Relaxed surfaces of GeZrAs (P4/nmm)

Miller indices refer to the conventional cell with roughly a = 3.7 Å, c = 8.2 Å. A slab's termination, or an adsorbate's site, needn't be the most stable one. Unless it was free, the lattice is the bulk crystal's, which may come from another functional.

A (001) slab (4 As, 4 Ge and 4 Zr atoms), relaxed in r2SCAN:
12
Lattice="3.6869 0 0 0 3.6869 0 0 0 29.7342" pbc="T T F"
As 2.765 2.765 7.614
Zr 0.922 0.922 8.442
Ge 2.765 0.922 10.708
Ge 0.922 2.765 10.708
Zr 2.765 2.765 12.944
As 0.922 0.922 13.872
As 2.765 2.765 15.862
Zr 0.922 0.922 16.79
Ge 2.765 0.922 19.026
Ge 0.922 2.765 19.026
Zr 2.765 2.765 21.293
As 0.922 0.922 22.12

A (001) slab (4 As, 4 Ge and 4 Zr atoms), relaxed in RPBE:
12
Lattice="3.7275 0 0 0 3.7275 0 0 0 29.8555" pbc="T T F"
As 2.796 2.796 7.629
Zr 0.932 0.932 8.458
Ge 2.796 0.932 10.737
Ge 0.932 2.796 10.737
Zr 2.796 2.796 12.988
As 0.932 0.932 13.923
As 2.796 2.796 15.933
Zr 0.932 0.932 16.867
Ge 2.796 0.932 19.118
Ge 0.932 2.796 19.118
Zr 2.796 2.796 21.398
As 0.932 0.932 22.227

A (001) slab with H added as an adsorbate (16 As, 16 Ge, 1 H and 16 Zr atoms), relaxed in RPBE with the first 24 atoms held:
49
Lattice="7.4549 0 0 0 7.4549 0 0 0 29.8555" pbc="T T F"
As 2.796 2.796 6.379
As 6.523 2.796 6.379
As 2.796 6.523 6.379
As 6.523 6.523 6.379
Zr 0.932 0.932 7.208
Zr 4.659 0.932 7.208
Zr 0.932 4.659 7.208
Zr 4.659 4.659 7.208
Ge 2.796 0.932 9.487
Ge 6.523 0.932 9.487
Ge 0.932 2.796 9.487
Ge 4.659 2.796 9.487
Ge 2.796 4.659 9.487
Ge 6.523 4.659 9.487
Ge 0.932 6.523 9.487
Ge 4.659 6.523 9.487
Zr 2.796 2.796 11.738
Zr 6.523 2.796 11.738
Zr 2.796 6.523 11.738
Zr 6.523 6.523 11.738
As 0.932 0.932 12.673
As 4.659 0.932 12.673
As 0.932 4.659 12.673
As 4.659 4.659 12.673
As 2.795 2.795 14.662
As 6.523 2.795 14.662
As 2.795 6.523 14.662
As 6.523 6.523 14.662
Zr 0.932 0.932 15.622
Zr 4.659 0.932 15.627
Zr 0.932 4.659 15.627
Zr 4.659 4.659 15.614
Ge 2.789 0.932 17.883
Ge 6.53 0.932 17.883
Ge 0.932 2.789 17.883
Ge 4.659 2.801 17.864
Ge 2.801 4.659 17.864
Ge 6.518 4.659 17.864
Ge 0.932 6.53 17.883
Ge 4.659 6.518 17.864
Zr 2.818 2.818 20.152
Zr 6.501 2.818 20.152
Zr 2.818 6.501 20.152
Zr 6.501 6.501 20.152
As 4.659 0.932 20.968
As 0.932 4.659 20.968
As 4.659 4.659 21.027
As 0.932 0.932 21.149
H 0.932 0.932 22.678
